Relaxed structures from a DFT study of the 180° domain wall on (11-20) in wurtzite Al0.958Sc0.042N

They can include metastable forms and reference structures, such as a clean host or a free molecule. Learned potentials proposed many of the starting structures, and made any amorphous part.

The alloy with the wall at one place (Al115N120Sc5), relaxed in r2SCAN+rVV10:
240
Lattice="9.9677 0 0.0011 0 10.8144 -0.0002 0.0023 2.7024 23.4888" pbc="T T T"
N 7.795 2.962 0.824
Al 9.722 2.988 0.843
Al 7.222 4.747 0.78
N 0.319 4.76 0.819
Al 2.226 4.759 0.831
N 5.291 4.765 0.802
N 7.837 8.238 0.804
Al 9.734 8.343 0.825
N 2.779 8.393 0.827
Al 4.713 8.415 0.834
N 0.226 10.173 0.828
Al 2.206 10.162 0.834
N 5.27 10.176 0.814
Sc 7.386 10.185 0.797
N 2.782 2.992 0.852
Al 4.701 2.988 0.872
N 7.844 5.711 2.244
Al 4.681 5.681 2.332
Al 9.717 5.684 2.342
Al 7.203 7.459 2.347
Al 9.723 0.285 2.425
N 0.341 2.071 2.375
Al 2.22 2.069 2.377
N 5.307 2.069 2.394
Al 7.211 2.066 2.393
N 2.788 5.685 2.362
N 0.343 7.475 2.382
Al 2.226 7.482 2.373
N 5.3 7.47 2.361
N 2.803 11.082 2.368
Al 4.714 11.083 2.356
N 7.854 0.328 2.522
N 2.787 2.964 3.943
Al 4.688 2.963 3.941
N 0.284 4.779 3.938
Al 2.219 4.776 3.932
N 5.179 4.778 3.895
N 2.828 8.377 3.932
Al 4.728 8.376 3.928
N 7.793 8.367 3.928
Al 9.704 8.377 3.936
Al 2.239 10.175 3.942
N 5.306 10.177 3.926
N 7.848 2.853 3.965
Al 9.726 2.945 3.951
Sc 7.253 4.788 3.958
N 0.342 10.172 3.954
Al 7.212 10.18 3.98
N 5.31 2.049 5.477
Al 7.218 2.029 5.516
N 0.336 2.057 5.512
Al 2.228 2.062 5.505
N 2.782 5.682 5.503
Al 4.685 5.678 5.462
Al 9.738 5.704 5.527
N 0.342 7.502 5.496
Al 2.234 7.494 5.496
N 5.305 7.481 5.499
Al 7.217 7.516 5.531
N 2.821 11.08 5.495
Al 4.719 11.079 5.482
N 7.808 11.056 5.542
Al 9.708 11.074 5.512
N 7.87 5.775 5.637
N 5.362 4.703 6.912
Al 4.729 2.944 7.029
Al 4.723 8.425 7.047
N 5.307 10.216 7.049
N 2.822 2.973 7.056
N 7.81 2.96 7.064
Al 9.708 2.961 7.063
N 0.309 4.762 7.068
Al 2.203 4.767 7.059
Al 7.245 4.767 7.071
N 2.819 8.388 7.058
N 7.814 8.418 7.071
Al 9.708 8.396 7.052
N 0.338 10.189 7.069
Al 2.235 10.19 7.061
Al 7.209 10.195 7.089
N 0.334 2.071 8.62
Al 2.235 2.073 8.616
N 5.31 2.085 8.62
Al 7.216 2.076 8.628
N 2.721 5.678 8.62
Sc 4.796 5.676 8.623
Al 9.691 5.676 8.624
N 0.299 7.484 8.607
Al 2.203 7.489 8.61
Al 7.242 7.523 8.625
N 5.362 7.639 8.614
N 2.824 11.089 8.619
Al 4.725 11.096 8.619
N 7.803 11.094 8.637
Al 9.708 11.089 8.621
N 7.748 5.68 8.659
Al 4.72 2.945 10.213
N 2.822 2.977 10.177
N 7.818 2.963 10.187
Al 9.706 2.964 10.183
N 0.306 4.764 10.181
Al 2.2 4.767 10.189
Al 7.237 4.753 10.24
N 2.825 8.391 10.162
Al 4.721 8.426 10.184
N 7.818 8.404 10.191
Al 9.706 8.392 10.172
N 0.335 10.181 10.171
Al 2.228 10.184 10.175
N 5.316 10.209 10.189
Al 7.212 10.193 10.193
N 5.368 4.689 10.324
Al 2.243 2.044 11.706
N 5.302 2.036 11.735
Al 7.22 2.044 11.714
N 0.33 2.051 11.706
N 2.811 5.681 11.712
Al 4.732 5.69 11.748
N 7.813 5.709 11.736
Al 9.722 5.706 11.712
N 0.344 7.469 11.672
Al 2.256 7.457 11.692
N 5.295 7.469 11.701
Al 7.219 7.468 11.703
N 2.805 11.087 11.714
Al 4.721 11.099 11.723
N 7.806 11.096 11.719
Al 9.721 11.101 11.706
Al 0.428 2.987 13.336
N 2.344 2.976 13.344
N 7.318 2.991 13.34
N 9.824 4.741 13.327
Al 0.423 8.391 13.304
N 2.345 8.382 13.342
Al 5.398 8.405 13.344
N 7.304 8.406 13.334
Al 5.4 2.996 13.353
Al 2.904 4.748 13.355
N 4.815 4.76 13.37
Al 7.908 4.752 13.354
Al 2.902 10.158 13.356
N 4.816 10.167 13.354
Al 7.9 10.165 13.352
N 9.824 10.169 13.351
N 9.752 7.395 14.734
Al 0.432 5.65 14.849
Al 7.882 7.458 14.836
Al 2.926 2.072 14.879
N 4.817 2.066 14.88
Al 7.908 2.078 14.866
N 9.804 2.095 14.869
N 2.326 5.683 14.882
Al 5.418 5.67 14.876
N 7.305 5.668 14.88
Al 2.953 7.469 14.869
N 4.849 7.468 14.876
Al 0.433 11.126 14.867
N 2.33 11.091 14.888
Al 5.415 11.092 14.869
N 7.304 11.102 14.866
Al 0.428 2.982 16.438
N 2.329 2.977 16.439
Al 5.41 2.974 16.431
N 7.316 2.975 16.423
Al 2.918 4.777 16.438
N 4.818 4.773 16.416
Al 7.905 4.774 16.435
N 9.809 4.785 16.439
Sc 0.361 8.378 16.436
N 2.439 8.38 16.439
Al 5.428 8.379 16.438
N 7.37 8.381 16.434
Al 2.951 10.191 16.442
N 4.855 10.184 16.434
Al 7.881 10.224 16.436
N 9.759 10.34 16.439
Al 2.919 2.073 17.995
Al 7.907 2.079 17.976
N 9.808 2.1 18.006
Al 0.428 5.65 18.023
N 2.326 5.685 17.993
Al 5.411 5.658 17.966
N 7.31 5.661 17.994
Al 2.95 7.477 18.009
N 4.858 7.475 18.009
Al 7.876 7.462 18.029
Al 0.428 11.125 18.006
N 2.332 11.088 17.994
Al 5.414 11.093 17.991
N 7.309 11.099 18.003
N 4.817 12.871 17.971
N 9.754 7.401 18.139
N 4.774 4.698 19.434
Al 5.407 2.944 19.523
N 7.311 2.973 19.516
Al 2.897 4.753 19.535
Al 7.932 4.765 19.543
N 2.328 8.391 19.549
N 4.822 10.218 19.548
Al 0.433 2.962 19.568
N 2.324 2.954 19.564
N 9.837 4.751 19.581
Al 0.431 8.383 19.589
Al 5.412 8.43 19.554
N 7.311 8.403 19.561
Al 2.921 10.192 19.555
Al 7.905 10.195 19.55
N 9.81 10.19 19.554
Al 0.448 5.681 21.132
N 2.377 5.68 21.13
Sc 5.354 5.685 21.133
N 7.425 5.709 21.09
Al 2.899 7.518 21.13
Al 7.943 7.497 21.103
N 9.84 7.484 21.149
N 4.765 7.639 21.116
Al 0.437 11.083 21.119
N 2.33 11.085 21.121
Al 5.411 11.094 21.128
N 7.314 11.089 21.121
Al 2.916 12.881 21.129
N 4.81 12.887 21.108
Al 7.899 12.891 21.067
N 9.796 12.873 21.12
N 7.289 3.072 22.504
Al 7.935 4.79 22.627
N 7.312 8.37 22.626
Al 7.92 10.123 22.633
N 9.841 10.164 22.647
Al 0.4 2.983 22.654
N 2.303 2.959 22.674
Al 5.385 2.972 22.659
Al 2.873 4.737 22.71
N 9.851 4.771 22.681
Al 0.435 8.397 22.674
N 2.342 8.398 22.685
Al 5.395 8.447 22.665
Al 2.907 10.172 22.665
N 4.826 10.212 22.681
N 4.765 4.69 22.797

The alloy with the wall at one place (Al115N120Sc5), relaxed in r2SCAN+rVV10:
240
Lattice="9.9677 0 -0.0002 0 10.8144 -0.0002 -0.0007 2.7023 23.4886" pbc="T T T"
N 2.808 2.99 0.813
Al 4.724 2.995 0.825
N 7.787 2.979 0.813
Al 9.703 2.99 0.806
N 0.307 4.744 0.796
Al 7.221 4.749 0.83
Al 2.223 4.754 0.821
N 5.31 4.759 0.841
N 2.821 8.406 0.803
Al 4.727 8.405 0.814
N 7.785 8.385 0.814
Al 9.707 8.394 0.775
N 0.306 10.172 0.82
Al 2.229 10.166 0.822
N 5.309 10.166 0.826
Al 7.224 10.158 0.829
N 0.376 7.397 2.205
N 2.823 0.288 2.339
Al 4.712 0.278 2.339
Al 9.696 0.313 2.338
N 0.326 2.096 2.339
Al 2.22 2.08 2.344
Al 7.202 2.072 2.343
Al 4.709 5.67 2.347
Al 9.698 5.652 2.318
Al 2.245 7.459 2.31
N 5.278 7.468 2.346
Al 7.175 7.47 2.337
N 7.798 0.278 2.356
N 5.309 2.067 2.351
N 2.822 5.667 2.354
N 7.803 5.685 2.351
N 2.811 2.974 3.909
Al 4.715 2.975 3.901
N 7.8 2.979 3.895
Al 9.703 2.983 3.908
N 0.32 4.786 3.909
Al 2.222 4.775 3.913
N 5.309 4.773 3.886
Al 7.21 4.778 3.904
N 2.757 8.381 3.911
Al 4.699 8.38 3.908
N 7.688 8.382 3.903
Sc 9.767 8.379 3.908
Al 2.247 10.225 3.911
N 5.272 10.184 3.904
Al 7.177 10.191 3.908
N 0.369 10.341 3.91
N 5.305 2.057 5.442
Al 7.205 2.073 5.441
Al 4.717 5.657 5.437
N 0.326 2.102 5.476
Al 2.224 2.08 5.472
N 2.818 5.658 5.478
N 7.803 5.689 5.453
Al 9.701 5.653 5.493
Al 2.252 7.461 5.51
N 5.269 7.475 5.478
Al 7.178 7.479 5.47
N 2.817 11.097 5.483
Al 4.711 11.092 5.459
N 7.797 11.091 5.456
Al 9.702 11.128 5.48
N 0.375 7.403 5.61
N 5.357 4.697 6.903
Al 4.718 2.946 6.996
N 2.815 2.973 7.036
N 7.805 2.955 6.986
Al 9.698 2.963 7.037
Al 2.193 4.764 7.032
Al 7.235 4.755 6.991
Al 4.713 8.43 7.022
N 7.802 8.4 7.002
N 0.315 10.193 7.032
Al 2.219 10.192 7.033
N 5.309 10.217 7.011
Al 7.211 10.196 7.014
N 0.29 4.755 7.053
N 2.816 8.394 7.052
Al 9.7 8.385 7.062
Al 7.204 2.076 8.539
N 0.343 2.06 8.586
Al 2.234 2.068 8.599
N 5.305 2.073 8.582
N 2.706 5.679 8.601
Sc 4.775 5.682 8.6
N 7.752 5.71 8.567
Al 9.685 5.689 8.603
N 0.299 7.49 8.622
Al 2.188 7.488 8.604
Al 7.228 7.526 8.571
N 5.355 7.638 8.585
N 2.816 11.089 8.592
Al 4.709 11.092 8.583
N 7.792 11.087 8.59
Al 9.696 11.088 8.605
N 7.84 3.052 9.972
N 2.818 2.978 10.149
Al 4.738 2.96 10.15
Al 9.731 2.998 10.104
Al 2.2 4.748 10.148
Al 7.251 4.781 10.134
N 2.79 8.387 10.139
Al 4.706 8.429 10.132
N 7.81 8.385 10.112
Al 9.717 8.418 10.149
Al 7.184 10.129 10.108
N 0.323 10.187 10.141
Al 2.24 10.169 10.132
N 5.261 10.194 10.13
N 0.285 4.78 10.15
N 5.355 4.684 10.267
Al 2.911 2.05 11.796
N 4.88 2.046 11.803
Sc 7.748 2.076 11.758
N 9.867 2.084 11.757
Al 0.393 5.7 11.8
N 2.313 5.677 11.79
Al 5.426 5.681 11.834
N 7.353 5.684 11.809
Al 2.9 7.444 11.774
N 4.815 7.448 11.751
Al 7.893 7.47 11.753
N 9.814 7.482 11.788
N 7.272 10.952 11.768
Al 0.425 11.114 11.783
N 2.352 11.089 11.782
Al 5.369 11.054 11.795
N 7.254 8.427 13.205
Al 0.431 2.973 13.322
N 2.335 2.971 13.334
Al 2.907 4.774 13.323
N 4.79 4.774 13.344
N 9.804 4.772 13.346
Al 0.457 8.386 13.314
N 2.349 8.379 13.314
Al 5.383 8.385 13.277
Al 2.907 10.18 13.328
N 4.791 10.173 13.34
Al 7.903 10.169 13.31
N 9.805 10.181 13.321
Al 5.375 2.986 13.378
Al 7.904 4.766 13.368
N 7.248 3.03 13.479
Al 2.9 2.063 14.902
N 4.797 2.054 14.911
Al 7.891 2.07 14.94
N 9.797 2.071 14.889
Al 5.375 5.645 14.909
N 7.256 5.553 14.932
Al 0.452 5.67 14.903
N 2.351 5.669 14.898
Al 2.922 7.479 14.886
N 4.859 7.481 14.864
Sc 7.839 7.492 14.915
N 9.913 7.483 14.889
Al 0.41 11.083 14.89
N 2.311 11.079 14.887
Al 5.4 11.076 14.892
N 7.31 11.07 14.893
N 2.342 8.395 16.445
N 7.306 2.945 16.505
Al 0.414 2.969 16.454
N 2.31 2.968 16.453
Al 5.404 2.961 16.457
N 4.802 4.74 16.456
Al 7.891 4.736 16.482
Al 2.909 4.76 16.46
N 9.796 4.771 16.453
Al 0.45 8.393 16.454
Al 5.37 8.394 16.452
Al 2.908 10.197 16.452
N 4.806 10.201 16.462
Al 7.886 10.217 16.495
N 9.792 10.186 16.453
N 7.249 8.465 16.614
N 4.751 7.389 17.893
Al 2.906 2.081 18.015
N 4.805 2.102 18.017
N 9.798 2.078 18.02
Al 5.4 5.644 17.995
Al 0.413 5.665 18.015
N 2.305 5.657 18.015
N 7.311 5.681 18.025
Al 2.881 7.454 17.99
N 9.83 7.478 18.009
Al 0.418 11.095 18.006
N 2.309 11.099 18.001
Al 5.399 11.132 18.012
N 7.306 11.111 18.048
Al 7.898 2.079 18.055
Al 7.923 7.485 18.06
Al 0.421 2.978 19.575
N 2.323 2.975 19.578
Al 5.397 2.983 19.583
N 7.3 2.984 19.598
Al 2.91 4.776 19.576
N 4.816 4.785 19.584
Al 7.89 4.779 19.587
N 9.792 4.775 19.576
Al 0.432 8.382 19.578
N 2.371 8.382 19.579
Sc 5.341 8.378 19.582
N 7.418 8.383 19.622
Al 2.885 10.224 19.57
Al 7.923 10.194 19.586
N 9.827 10.191 19.566
N 4.763 10.339 19.575
Al 0.423 5.666 21.139
N 2.31 5.664 21.138
N 7.303 5.682 21.145
N 9.828 7.466 21.14
Al 0.422 11.096 21.128
N 2.31 11.103 21.14
Al 5.404 11.128 21.146
N 7.3 11.097 21.134
Al 2.914 12.893 21.142
Al 7.899 12.889 21.146
N 9.792 12.886 21.129
Al 5.404 5.65 21.174
Al 2.886 7.458 21.178
Al 7.932 7.467 21.171
N 4.808 12.91 21.152
N 4.756 7.394 21.28
N 9.784 10.173 22.632
Al 0.407 2.99 22.663
N 2.321 2.983 22.673
Al 5.403 2.987 22.683
N 7.32 2.977 22.68
Al 2.906 4.747 22.671
N 4.823 4.739 22.695
Al 7.885 4.746 22.668
N 9.799 4.755 22.664
Al 0.409 8.41 22.669
N 2.316 8.41 22.685
Al 5.392 8.391 22.707
N 7.315 8.385 22.684
Al 2.908 10.17 22.657
N 4.83 10.171 22.662
Al 7.871 10.159 22.658

The alloy with the wall at one place (Al115N120Sc5), relaxed in r2SCAN+rVV10:
240
Lattice="9.9677 0 0 0 10.8144 0 -0.0012 2.7019 23.4886" pbc="T T T"
N 2.808 2.99 0.813
Al 4.724 2.995 0.824
N 7.787 2.979 0.814
Al 9.703 2.99 0.807
N 0.307 4.744 0.796
Al 7.221 4.749 0.83
Al 2.223 4.753 0.822
N 5.309 4.758 0.839
N 2.821 8.405 0.803
Al 4.727 8.406 0.813
N 7.785 8.385 0.814
Al 9.707 8.394 0.775
N 0.305 10.172 0.821
Al 2.228 10.166 0.822
N 5.309 10.167 0.825
Al 7.224 10.159 0.829
N 0.375 7.398 2.205
N 2.822 0.287 2.34
Al 4.711 0.277 2.339
Al 9.695 0.313 2.339
N 0.324 2.096 2.341
Al 2.219 2.079 2.343
N 5.309 2.066 2.349
Al 7.201 2.072 2.345
Al 4.708 5.67 2.343
Al 9.698 5.652 2.319
Al 2.245 7.458 2.309
N 5.277 7.468 2.344
Al 7.175 7.47 2.336
N 7.797 0.278 2.357
N 2.821 5.667 2.354
N 7.803 5.685 2.35
N 2.81 2.973 3.909
Al 4.715 2.974 3.899
N 7.798 2.98 3.899
Al 9.702 2.983 3.911
N 0.32 4.786 3.91
Al 2.222 4.774 3.915
N 5.309 4.772 3.88
Al 7.21 4.779 3.902
N 2.756 8.38 3.91
Al 4.698 8.378 3.906
N 7.687 8.383 3.902
Sc 9.766 8.38 3.909
Al 2.245 10.225 3.912
N 5.271 10.182 3.902
Al 7.175 10.192 3.909
N 0.367 10.342 3.912
N 5.304 2.053 5.436
Al 7.204 2.072 5.444
Al 4.715 5.654 5.429
N 0.32 2.104 5.482
Al 2.218 2.079 5.468
N 2.817 5.657 5.48
N 7.807 5.689 5.452
Al 9.706 5.654 5.493
Al 2.25 7.458 5.507
N 5.268 7.473 5.475
Al 7.177 7.479 5.467
N 2.813 11.095 5.484
Al 4.707 11.091 5.456
N 7.794 11.09 5.459
Al 9.698 11.13 5.479
N 0.374 7.405 5.611
N 5.36 4.678 6.879
Al 4.703 2.94 6.988
N 2.81 2.974 7.028
N 7.81 2.958 7
Al 7.231 4.747 6.982
Al 4.702 8.431 7.019
N 7.809 8.408 6.998
N 0.315 10.192 7.032
Al 2.211 10.187 7.038
N 5.307 10.211 7.008
Al 7.204 10.197 7.023
Al 9.698 2.967 7.05
N 0.303 4.755 7.056
Al 2.208 4.766 7.05
N 2.812 8.394 7.05
Al 9.701 8.389 7.068
Al 7.178 2.058 8.516
N 7.722 5.708 8.548
Al 7.24 7.518 8.537
Al 2.245 2.048 8.569
N 0.323 2.067 8.583
N 5.258 2.054 8.55
N 2.741 5.676 8.604
Sc 4.861 5.689 8.58
Al 9.698 5.705 8.573
N 0.28 7.482 8.61
Al 2.211 7.461 8.582
N 5.34 7.641 8.554
N 2.793 11.084 8.578
Al 4.71 11.093 8.561
N 7.784 11.101 8.573
Al 9.71 11.115 8.576
N 7.252 3.07 10.072
Al 0.443 3.007 10.216
N 2.356 2.975 10.215
Al 5.356 2.97 10.212
Al 7.865 4.792 10.202
N 9.784 4.774 10.218
Al 0.404 8.406 10.242
N 2.319 8.388 10.223
Al 5.43 8.436 10.227
N 7.354 8.371 10.193
Al 7.896 10.138 10.207
Al 2.903 10.154 10.22
N 4.813 10.184 10.216
N 9.814 10.186 10.221
Al 2.885 4.756 10.253
N 4.777 4.706 10.364
Sc 7.846 2.079 11.737
Al 2.915 7.472 11.746
N 4.811 7.47 11.733
Al 7.904 7.477 11.733
N 7.257 10.957 11.743
N 4.851 2.047 11.781
Al 2.924 2.065 11.764
N 9.913 2.077 11.764
Al 0.407 5.68 11.767
N 2.299 5.682 11.78
Al 5.405 5.67 11.811
N 7.309 5.672 11.78
N 9.798 7.478 11.777
Al 0.457 11.082 11.757
N 2.346 11.077 11.764
Al 5.383 11.051 11.767
N 7.259 8.423 13.207
Al 0.45 2.975 13.342
N 2.351 2.971 13.337
Al 2.91 4.778 13.334
N 9.803 4.772 13.338
Al 0.454 8.382 13.323
N 2.354 8.378 13.316
Al 5.38 8.389 13.288
Al 2.912 10.183 13.334
N 4.801 10.182 13.34
Al 7.896 10.172 13.311
N 9.807 10.181 13.32
Al 5.375 2.98 13.365
N 4.796 4.779 13.355
Al 7.894 4.761 13.359
N 7.257 3.011 13.45
Al 2.91 2.065 14.901
N 4.806 2.056 14.908
Al 7.892 2.069 14.932
N 9.799 2.071 14.893
N 7.259 5.546 14.925
Al 5.378 5.643 14.912
Al 0.448 5.668 14.898
N 2.348 5.671 14.902
Al 2.922 7.48 14.886
N 4.861 7.48 14.868
Sc 7.838 7.489 14.916
N 9.911 7.481 14.893
Al 0.412 11.082 14.887
N 2.313 11.082 14.888
Al 5.403 11.078 14.891
N 7.313 11.07 14.892
N 2.343 8.396 16.446
N 7.308 2.944 16.499
Al 0.417 2.969 16.456
N 2.313 2.968 16.453
Al 5.407 2.962 16.456
N 4.804 4.741 16.459
Al 7.894 4.735 16.479
Al 2.91 4.761 16.462
N 9.798 4.77 16.453
Al 0.451 8.394 16.456
Al 5.371 8.396 16.454
Al 2.91 10.198 16.453
N 4.807 10.203 16.462
Al 7.888 10.216 16.494
N 9.794 10.186 16.453
N 7.251 8.465 16.614
N 4.752 7.391 17.895
Al 2.908 2.081 18.015
N 4.807 2.103 18.015
N 9.799 2.078 18.021
Al 5.402 5.645 17.997
Al 0.414 5.665 18.015
N 2.306 5.657 18.017
N 7.313 5.681 18.023
Al 2.882 7.454 17.991
N 9.831 7.478 18.009
Al 0.419 11.095 18.006
N 2.31 11.1 18.001
Al 5.401 11.133 18.011
N 7.308 11.111 18.047
Al 7.899 2.08 18.051
Al 7.924 7.485 18.06
Al 0.422 2.978 19.576
N 2.324 2.975 19.578
Al 5.398 2.983 19.582
N 7.301 2.984 19.596
Al 2.911 4.776 19.577
N 4.817 4.786 19.584
Al 7.891 4.779 19.586
N 9.792 4.775 19.576
Al 0.433 8.382 19.578
N 2.372 8.382 19.58
Sc 5.342 8.379 19.583
N 7.418 8.383 19.622
Al 2.886 10.225 19.57
Al 7.924 10.194 19.585
N 9.828 10.191 19.566
N 4.764 10.34 19.575
Al 0.424 5.666 21.139
N 2.31 5.664 21.138
N 7.304 5.682 21.145
N 9.828 7.466 21.14
Al 0.422 11.096 21.128
N 2.31 11.103 21.14
Al 5.405 11.129 21.145
N 7.3 11.098 21.133
Al 2.914 12.894 21.142
Al 7.899 12.889 21.145
N 9.793 12.886 21.129
Al 5.404 5.65 21.174
Al 2.886 7.458 21.178
Al 7.933 7.468 21.17
N 4.808 12.911 21.151
N 4.756 7.395 21.279
N 9.785 10.173 22.632
Al 0.407 2.99 22.663
N 2.321 2.983 22.673
Al 5.403 2.988 22.683
N 7.321 2.977 22.68
Al 2.906 4.747 22.671
N 4.823 4.739 22.694
Al 7.885 4.747 22.668
N 9.799 4.755 22.665
Al 0.409 8.411 22.669
N 2.317 8.41 22.685
Al 5.392 8.392 22.706
N 7.316 8.386 22.683
Al 2.908 10.17 22.657
N 4.83 10.171 22.66
Al 7.872 10.16 22.657

The alloy with the wall at one place (Al115N120Sc5), relaxed in r2SCAN+rVV10:
240
Lattice="9.9677 0 0 0 10.8144 0 -0.0012 2.7019 23.4886" pbc="T T T"
N 2.815 2.99 0.816
Al 4.731 2.996 0.828
N 7.793 2.979 0.817
Al 9.71 2.99 0.809
N 0.314 4.744 0.799
Al 7.228 4.749 0.833
Al 2.23 4.754 0.824
N 5.316 4.759 0.844
N 2.828 8.406 0.807
Al 4.734 8.406 0.817
N 7.791 8.385 0.818
Al 9.714 8.394 0.779
N 0.312 10.172 0.823
Al 2.236 10.167 0.825
N 5.316 10.167 0.83
Al 7.231 10.159 0.832
N 0.383 7.398 2.209
N 2.83 0.288 2.343
Al 4.718 0.278 2.344
Al 9.703 0.313 2.341
N 0.332 2.096 2.342
Al 2.227 2.08 2.346
Al 7.208 2.073 2.347
Al 4.715 5.67 2.349
Al 9.704 5.652 2.322
Al 2.252 7.459 2.313
N 5.285 7.469 2.35
Al 7.182 7.47 2.34
N 7.805 0.279 2.36
N 5.316 2.067 2.355
N 2.828 5.667 2.356
N 7.81 5.685 2.354
N 2.818 2.975 3.912
Al 4.722 2.975 3.907
N 7.806 2.979 3.899
Al 9.709 2.982 3.911
N 0.326 4.786 3.912
Al 2.229 4.775 3.915
N 5.316 4.773 3.889
Al 7.217 4.778 3.906
N 2.764 8.381 3.914
Al 4.706 8.38 3.911
N 7.695 8.382 3.906
Sc 9.774 8.379 3.912
Al 2.254 10.226 3.915
N 5.279 10.185 3.909
Al 7.184 10.191 3.911
N 0.376 10.341 3.913
N 5.312 2.058 5.448
Al 7.212 2.072 5.445
Al 4.723 5.658 5.439
N 0.333 2.102 5.479
Al 2.231 2.081 5.473
N 2.824 5.658 5.48
N 7.81 5.689 5.456
Al 9.708 5.652 5.497
Al 2.259 7.46 5.511
N 5.275 7.476 5.482
Al 7.184 7.479 5.472
N 2.825 11.097 5.486
Al 4.718 11.093 5.465
N 7.804 11.091 5.459
Al 9.71 11.128 5.481
N 0.382 7.402 5.614
N 5.363 4.697 6.904
Al 4.726 2.945 7.006
N 2.823 2.974 7.036
N 7.81 2.956 6.991
Al 9.703 2.959 7.04
Al 2.2 4.766 7.037
Al 7.241 4.755 6.993
Al 4.72 8.432 7.027
N 7.811 8.401 7.004
N 0.325 10.19 7.031
Al 2.23 10.193 7.038
N 5.317 10.22 7.021
Al 7.218 10.198 7.02
N 0.296 4.752 7.057
N 2.823 8.396 7.052
Al 9.709 8.383 7.068
Al 7.212 2.082 8.546
N 0.349 2.056 8.585
Al 2.243 2.067 8.591
N 5.303 2.085 8.603
N 2.716 5.68 8.6
Sc 4.791 5.68 8.599
N 7.746 5.703 8.572
Al 9.69 5.686 8.603
N 0.3 7.49 8.628
Al 2.199 7.492 8.601
Al 7.233 7.526 8.566
N 5.356 7.646 8.59
N 2.829 11.083 8.6
Al 4.731 11.092 8.598
N 7.797 11.085 8.593
Al 9.705 11.081 8.598
N 7.872 3.057 9.988
Al 9.733 2.991 10.115
N 7.813 8.366 10.134
Al 7.207 10.148 10.148
N 0.345 10.169 10.144
Al 4.705 2.948 10.203
N 2.795 2.976 10.165
N 0.311 4.79 10.175
Al 2.198 4.778 10.175
Al 7.239 4.79 10.166
N 2.818 8.384 10.157
Al 4.71 8.421 10.164
Al 9.701 8.382 10.186
Al 2.231 10.178 10.155
N 5.306 10.21 10.18
N 5.365 4.692 10.303
N 0.242 2.068 11.708
Al 2.213 2.054 11.706
Sc 7.352 2.063 11.694
N 2.798 5.673 11.711
Al 4.721 5.674 11.743
N 7.802 5.69 11.726
Al 9.717 5.706 11.722
N 0.333 7.476 11.718
Al 2.255 7.455 11.694
N 5.271 7.453 11.672
Al 7.194 7.46 11.652
N 7.866 10.945 11.676
N 2.766 11.089 11.709
Al 4.698 11.109 11.716
Al 9.758 11.054 11.697
N 5.234 2.056 11.754
N 7.265 8.45 13.223
N 2.381 8.38 13.338
Al 5.368 8.415 13.302
Al 7.922 10.154 13.345
Al 0.395 2.99 13.371
N 2.305 2.969 13.353
Al 5.383 2.993 13.385
Al 2.887 4.742 13.359
N 4.792 4.755 13.377
Al 7.893 4.754 13.386
N 9.815 4.772 13.367
Al 0.469 8.397 13.36
Al 2.891 10.169 13.361
N 4.8 10.184 13.352
N 9.849 10.164 13.368
N 7.292 3.022 13.482
Al 2.91 2.065 14.893
N 4.805 2.057 14.908
Al 7.898 2.065 14.946
N 9.793 2.063 14.909
Al 5.38 5.644 14.905
N 7.254 5.553 14.931
Al 0.457 5.671 14.904
N 2.349 5.672 14.904
Al 2.938 7.474 14.886
N 4.864 7.478 14.865
Sc 7.843 7.489 14.902
N 9.913 7.477 14.899
Al 0.428 11.086 14.904
N 2.319 11.088 14.899
Al 5.408 11.081 14.884
N 7.314 11.073 14.893
N 2.349 8.394 16.446
N 7.309 2.945 16.508
Al 0.421 2.97 16.465
N 2.318 2.967 16.453
Al 5.407 2.964 16.459
N 4.807 4.744 16.46
Al 7.896 4.736 16.483
Al 2.915 4.761 16.466
N 9.8 4.77 16.457
Al 0.456 8.394 16.462
Al 5.379 8.395 16.453
Al 2.919 10.197 16.459
N 4.816 10.203 16.461
Al 7.893 10.215 16.498
N 9.799 10.186 16.463
N 7.259 8.462 16.609
N 4.758 7.392 17.894
Al 2.913 2.082 18.017
N 4.811 2.103 18.018
N 9.804 2.078 18.027
Al 5.406 5.645 17.997
Al 0.418 5.665 18.019
N 2.311 5.658 18.019
N 7.317 5.681 18.026
Al 2.888 7.455 17.992
N 9.837 7.478 18.014
Al 0.424 11.095 18.013
N 2.316 11.099 18.005
Al 5.406 11.133 18.012
N 7.313 11.111 18.05
Al 7.903 2.08 18.057
Al 7.93 7.485 18.059
Al 0.427 2.979 19.581
N 2.33 2.976 19.581
Al 5.403 2.983 19.585
N 7.306 2.984 19.601
Al 2.917 4.776 19.58
N 4.822 4.786 19.587
Al 7.896 4.779 19.589
N 9.798 4.775 19.581
Al 0.439 8.382 19.582
N 2.378 8.382 19.582
Sc 5.347 8.379 19.585
N 7.424 8.383 19.622
Al 2.892 10.225 19.574
Al 7.929 10.194 19.588
N 9.833 10.191 19.572
N 4.771 10.34 19.577
Al 0.43 5.667 21.143
N 2.317 5.664 21.141
N 7.31 5.682 21.148
N 9.834 7.466 21.143
Al 0.428 11.096 21.133
N 2.316 11.104 21.144
Al 5.411 11.129 21.148
N 7.306 11.098 21.136
Al 2.92 12.894 21.145
Al 7.905 12.889 21.149
N 9.799 12.886 21.133
Al 5.41 5.65 21.177
Al 2.893 7.458 21.181
Al 7.938 7.468 21.172
N 4.814 12.911 21.154
N 4.763 7.395 21.282
N 9.791 10.173 22.636
Al 0.414 2.991 22.667
N 2.328 2.984 22.676
Al 5.409 2.988 22.687
N 7.327 2.977 22.683
Al 2.913 4.748 22.674
N 4.83 4.74 22.698
Al 7.891 4.747 22.671
N 9.805 4.755 22.668
Al 0.415 8.411 22.672
N 2.323 8.41 22.688
Al 5.399 8.392 22.71
N 7.322 8.385 22.686
Al 2.914 10.171 22.661
N 4.837 10.172 22.664
Al 7.878 10.16 22.661
